Relaxed point defects in FeCo8 (I4/mmm)

Each is one defect in a periodic cell, named by the atoms that it adds and removes. Nearby atoms may have rearranged, and its site needn't be the most stable one. Unless it was free, the lattice is the bulk crystal's, which may come from another functional.

Rh in place of one Fe atom (Co64Fe7Rh, net moment 137.9 μB), relaxed in r2SCAN:
72
Lattice="7.4824 0 -7.0456 0 -7.4824 -7.0456 -7.4824 0 -7.0456" pbc="T T T"
Co -2.517 -7.481 -17.613
Fe 0.004 -7.48 -17.611
Co 2.525 -7.48 -17.612
Co 0.003 -4.959 -17.612
Co -3.732 -6.258 -15.851
Co 3.739 -6.258 -15.851
Co -1.262 -6.215 -15.856
Co 1.269 -6.215 -15.855
Co -1.22 -3.745 -15.851
Co 1.226 -3.745 -15.851
Rh -7.478 -7.48 -14.089
Co -4.942 -7.481 -14.09
Co -2.504 -7.481 -14.09
Fe 0.003 -7.481 -14.091
Co 2.511 -7.48 -14.09
Co 4.95 -7.48 -14.09
Co -4.989 -4.99 -14.09
Co -2.463 -5.015 -14.09
Co 0.003 -4.973 -14.09
Co 2.469 -5.014 -14.09
Co -2.487 -2.488 -14.09
Co 0.004 -2.535 -14.09
Co -3.732 -6.258 -12.329
Co 3.739 -6.258 -12.329
Co -6.201 -6.203 -12.316
Co -1.262 -6.215 -12.325
Co 1.269 -6.215 -12.325
Co 6.208 -6.203 -12.317
Fe -3.738 -3.74 -12.33
Co -1.22 -3.746 -12.329
Co 1.226 -3.745 -12.329
Fe 3.745 -3.739 -12.33
Co -1.274 -1.276 -12.317
Co 1.281 -1.276 -12.316
Co -2.517 -7.481 -10.567
Fe 0.004 -7.48 -10.569
Co 2.524 -7.48 -10.568
Co -4.998 -5 -10.561
Co -2.477 -5.001 -10.573
Co 0.003 -4.96 -10.568
Co 2.484 -5 -10.573
Co 5.005 -5 -10.561
Co -4.999 -2.478 -10.574
Co -2.477 -2.479 -10.562
Co 0.003 -2.519 -10.567
Co 2.484 -2.478 -10.561
Co 5.006 -2.478 -10.573
Co -1.274 -6.203 -8.817
Co 1.281 -6.203 -8.818
Fe -3.738 -3.739 -8.805
Co -1.22 -3.733 -8.805
Co 1.226 -3.733 -8.805
Fe 3.744 -3.74 -8.804
Co -6.201 -1.275 -8.818
Co -1.262 -1.264 -8.81
Co 1.269 -1.263 -8.81
Co 6.209 -1.275 -8.817
Co -3.732 -1.221 -8.806
Co 3.739 -1.221 -8.805
Co -2.487 -4.99 -7.044
Co 0.003 -4.943 -7.044
Co -4.989 -2.488 -7.044
Co -2.463 -2.464 -7.044
Co 0.003 -2.505 -7.045
Co 2.469 -2.464 -7.045
Co -1.22 -3.733 -5.283
Co 1.226 -3.733 -5.284
Co -1.262 -1.263 -5.279
Co 1.268 -1.263 -5.279
Co -3.731 -1.221 -5.283
Co 3.738 -1.221 -5.284
Co 0.003 -2.518 -3.522

Rh in place of one Co atom (Co63Fe8Rh, net moment 138.7 μB), relaxed in r2SCAN:
72
Lattice="7.4824 0 -7.0456 0 -7.4824 -7.0456 -7.4824 0 -7.0456" pbc="T T T"
Co 0 -4.96 -17.611
Co -3.719 -6.278 -15.872
Co 3.743 -6.256 -15.857
Co -1.255 -6.217 -15.854
Co 1.273 -6.211 -15.858
Co -1.209 -3.74 -15.85
Co 1.228 -3.741 -15.857
Fe 0.006 -7.477 -14.09
Co 2.523 -7.464 -14.09
Co 4.961 -7.476 -14.09
Rh -4.99 -4.992 -14.09
Co -2.43 -5.009 -14.09
Co 0.02 -4.961 -14.09
Co 2.481 -5.003 -14.09
Co 4.997 -5.005 -14.09
Co -2.468 -2.47 -14.09
Co 0.008 -2.523 -14.09
Co 2.479 -2.487 -14.09
Fe -0.001 -0.003 -14.09
Co -3.719 -6.278 -12.308
Co 3.743 -6.256 -12.323
Co -6.237 -6.238 -12.301
Co -1.255 -6.217 -12.326
Co 1.273 -6.211 -12.323
Co 6.212 -6.214 -12.328
Fe -3.717 -3.718 -12.303
Co -1.209 -3.74 -12.33
Co 1.228 -3.741 -12.323
Fe 3.743 -3.741 -12.318
Co -1.263 -1.265 -12.333
Co 1.27 -1.272 -12.328
Co -5.004 -5.006 -10.572
Co -2.467 -5.009 -10.568
Co 0.001 -4.96 -10.569
Co 2.478 -5.006 -10.563
Co 5.015 -5.009 -10.567
Co -5.008 -2.469 -10.568
Co -2.467 -2.468 -10.565
Co -0.002 -2.515 -10.574
Co 2.475 -2.469 -10.567
Co 5.015 -2.469 -10.569
Co -2.513 -0.004 -10.574
Fe -0.003 -0.005 -10.563
Co 2.524 -0.001 -10.566
Co -1.27 -6.214 -8.807
Co 1.246 -6.238 -8.833
Fe -3.74 -3.741 -8.817
Co -1.225 -3.737 -8.809
Co 1.206 -3.72 -8.826
Fe 3.766 -3.719 -8.831
Co -6.212 -1.272 -8.807
Co -1.264 -1.265 -8.804
Co 1.267 -1.256 -8.808
Co 6.219 -1.265 -8.802
Co -3.736 -1.226 -8.809
Co 3.744 -1.211 -8.805
Co -0.032 -4.959 -7.044
Co -2.476 -2.477 -7.044
Co -0.003 -2.513 -7.044
Co 2.475 -2.432 -7.044
Co -4.957 -0.034 -7.044
Co -2.512 -0.005 -7.044
Co -1.225 -3.737 -5.28
Co 1.206 -3.72 -5.262
Co -1.264 -1.265 -5.285
Co 1.267 -1.256 -5.28
Co -3.736 -1.227 -5.28
Co 3.744 -1.211 -5.284
Co -0.002 -2.515 -3.515
Co -2.513 -0.004 -3.515
Fe -0.003 -0.004 -3.526
Co 2.524 -0.001 -3.523
